Relaxed point defects in ZnAl4Se4As2 (C222)

Each is one defect in a periodic cell, named by the atoms that it adds and removes. Nearby atoms may have rearranged, and its site needn't be the most stable one. Unless it was free, the lattice is the bulk crystal's, which may come from another functional.

Be in place of one Al atom (Al19As10BeSe20Zn5, atomic moments summing to 0.6 μB), relaxed in r2SCAN+rVV10:
55
Lattice="-8.3906 -2.7684 5.539 8.3906 -8.3053 0 0 5.5369 11.078" pbc="T T T"
Al 5.628 -5.566 0.015
Al 2.777 -2.749 0.01
Zn 0.007 -0.035 0.02
As 4.198 -6.96 1.418
Se 1.343 -4.072 1.465
Se -1.35 -1.504 1.476
Al 5.619 -8.374 2.818
Al 2.756 -5.539 2.768
Se 1.339 -6.999 4.084
Se 7.035 -6.862 4.084
As 4.197 -4.111 4.11
Se 1.343 -1.46 4.054
Se -1.481 -4.077 4.223
As -4.153 -1.484 4.251
Al 2.775 -8.334 5.53
Zn 0.012 -5.518 5.525
Al 5.621 -5.507 5.519
Al 2.76 -2.755 5.528
Be -2.749 -2.747 5.529
Zn -0.001 -0.038 5.548
As -4.144 -4.061 6.825
As 4.182 -6.899 6.905
Se -1.465 -1.482 6.872
As 4.195 -1.377 6.926
Se -1.349 -6.991 6.998
Se 7.049 -4.22 6.985
Se 1.329 -4.059 6.987
Se -7.08 -1.302 6.996
Se 1.316 1.443 6.992
Al -2.758 -5.467 8.254
Al 2.744 -5.53 8.298
Al -5.618 -2.766 8.265
Al 5.624 -2.774 8.308
Al -2.76 -0.012 8.266
Al 2.743 -0.009 8.31
Se 1.327 -6.993 9.618
Se -1.341 -4.046 9.621
Se 1.328 -1.465 9.63
Se -1.348 1.449 9.602
As 4.186 -4.162 9.69
As -4.211 -1.371 9.674
Zn -0.001 -5.521 11.075
Al 2.752 -2.784 11.088
Al -2.772 -2.738 11.08
Al -5.644 -0.008 11.081
Zn -0.002 0.017 11.079
Al -2.776 2.74 11.076
Se -1.337 -1.445 12.547
As -4.212 1.37 12.478
Se 1.339 -4.089 12.554
Al -2.767 0 13.874
Al -5.625 2.764 13.889
Se -1.337 -4.105 15.179
As -4.209 -1.413 15.247
Se -7.074 1.28 15.154

Be in place of one Al atom (Al19As10BeSe20Zn5, charge +1), loosely relaxed in r2SCAN+rVV10:
55
Lattice="-8.3906 -2.7684 5.539 8.3906 -8.3053 0 0 5.5369 11.078" pbc="T T T"
Zn 0.028 -0.014 0.026
Se -1.349 -1.5 1.431
Se 1.334 -4.039 1.458
Al 5.617 -8.34 2.729
Al 2.743 -5.534 2.744
Se 1.305 -6.987 4.019
Se 7.045 -6.854 4.043
Se -1.3 -4.07 4.007
As 4.211 -4.155 4.109
As -4.22 -1.406 4.095
Se 2.029 -0.76 4.216
Al -2.772 -2.818 5.434
Al -2.736 -8.303 5.548
Al 2.698 -8.34 5.451
Al 5.626 -5.56 5.531
Al -5.614 -5.504 5.541
Zn 0 -5.528 5.497
Al 2.954 -2.764 5.607
Zn -0.016 0.165 5.606
As 4.112 -6.954 6.879
As -4.189 -4.092 6.899
Se 1.357 -4.026 6.918
Se -1.32 -1.512 6.912
Se -1.321 -6.959 6.988
Se 7.049 -4.258 6.994
Se -7.015 -1.324 6.974
As 4.271 -1.396 7.069
Se 1.262 1.511 7.164
Be -5.57 -2.674 7.82
Al -2.812 -0.091 8.124
Al -2.761 -5.495 8.268
Al 2.725 -5.53 8.296
Al 5.699 -2.813 8.396
Al 2.758 0.004 8.374
Se 1.288 -6.991 9.598
Se -1.348 -4.052 9.61
Se 1.325 -1.478 9.629
Se -1.53 1.237 9.636
As 4.179 -4.184 9.692
As -4.552 -1.702 9.808
Zn -0.026 -5.525 11.075
Al -2.755 -2.833 11.136
Al 2.762 -2.784 11.088
Al -5.768 -0.001 11.142
Zn 0.035 -0.027 11.108
Al -2.823 2.725 11.088
Se 1.318 -4.087 12.528
Se -1.346 -1.475 12.533
As 4.2 -1.378 12.454
As -4.238 1.335 12.464
Al -2.76 -0.02 13.84
Al -5.68 2.733 13.834
Se -1.292 -4.085 15.195
Se -7.089 1.281 15.164
As -4.18 -1.376 15.258

Be in place of one Al atom (Al39As20BeSe40Zn10, charge -1), relaxed in r2SCAN+rVV10:
110
Lattice="-8.3906 -2.7684 11.078 8.3906 -2.7684 11.078 0 11.0738 11.078" pbc="T T T"
Se -1.327 1.45 4.085
Zn 0.068 -0.044 5.491
As 4.199 -1.383 6.922
Se -1.324 -1.458 6.981
Se 1.35 1.449 6.982
Se -1.341 4.081 6.988
Al -2.753 -0.019 8.307
Al 2.759 -0.006 8.302
Se 1.333 -1.459 9.625
Se -1.342 1.453 9.623
Se 1.336 4.076 9.623
Se -1.342 6.989 9.626
As -4.194 -1.389 9.695
As 4.199 1.381 9.686
Al 2.763 -2.768 11.076
Zn -8.321 -2.726 11.125
Al -5.648 -0.049 11.121
Zn -0.02 -0.015 11.088
Al 5.635 -0.002 11.076
Al -2.772 2.755 11.087
Al 2.765 2.763 11.078
Zn 0.006 5.54 11.085
Se -1.352 -1.467 12.542
As 4.199 -1.387 12.469
As -4.202 1.371 12.474
Se 1.335 1.452 12.533
Se -1.336 4.074 12.532
As 4.195 4.151 12.468
Se 1.339 6.996 12.537
Se -1.326 9.621 12.529
Se -6.962 -1.383 12.603
Be -5.627 -2.771 13.843
Al 5.646 -2.771 13.847
Al 2.757 -0.004 13.848
Al -5.639 2.761 13.845
Al 5.636 2.766 13.847
Al -2.756 5.534 13.848
Al -2.8 -0.043 13.876
Al 2.753 5.539 13.85
As -4.279 -1.474 15.133
Se 1.424 9.684 15.094
Se 1.334 -1.459 15.16
Se -7.053 1.304 15.158
Se -1.356 1.441 15.158
As 4.197 1.381 15.23
As -4.197 4.149 15.225
Se 1.332 4.074 15.164
As 4.188 6.929 15.222
Se -1.333 6.994 15.155
Al 2.762 -2.771 16.616
Al -2.808 -2.741 16.572
Al -5.6 -0.05 16.569
Zn -0.011 0.001 16.619
Al 5.631 -0.017 16.613
Zn -8.384 2.765 16.608
Al -2.767 2.757 16.618
Al 2.76 2.766 16.619
Al -5.625 5.539 16.614
Zn -0.003 5.539 16.622
Al 5.619 5.545 16.607
Al -2.756 8.304 16.618
Al 2.743 8.353 16.573
As 4.195 -1.392 18.013
As -4.209 1.37 17.993
As 4.192 4.155 18.006
As -4.191 6.919 18.008
Se 1.336 -4.085 18.067
Se -1.356 -1.462 18.056
Se 1.339 1.452 18.079
Se -1.343 4.075 18.074
Se -7.049 4.224 18.07
Se 1.34 7.01 18.056
Al -2.76 0 19.377
Al 2.748 -0.018 19.399
Al -5.63 2.764 19.387
Al 5.628 2.765 19.386
Al -2.76 5.532 19.397
Al 2.747 5.549 19.374
Al -5.631 8.305 19.393
Al 5.637 8.318 19.388
Se -1.325 -4.085 20.714
Se 1.337 -1.473 20.718
Se -1.343 1.459 20.696
Se 1.336 4.082 20.694
Se -7.042 6.851 20.712
Se -1.356 6.998 20.712
As 4.192 1.377 20.767
As -4.21 4.161 20.778
As 4.193 6.923 20.758
Zn -0.003 0.001 22.15
Al -2.767 2.775 22.154
Al 2.759 2.769 22.151
Zn -0.011 5.538 22.152
Al 5.631 5.549 22.159
Al -5.6 5.581 22.202
Al -2.807 8.276 22.197
As 4.197 4.152 23.541
Se -1.331 -1.46 23.615
Se 1.334 1.462 23.61
Se -1.353 4.093 23.61
As -4.276 7.007 23.635
Se 1.338 6.993 23.611
Al 2.757 5.536 24.925
Al -2.801 5.573 24.895
Se -1.337 1.46 26.238
Se 1.334 4.08 26.238
Se -1.355 6.999 26.229
As 4.198 6.92 26.303
Zn -0.021 5.548 27.681
Se -1.342 4.08 29.148
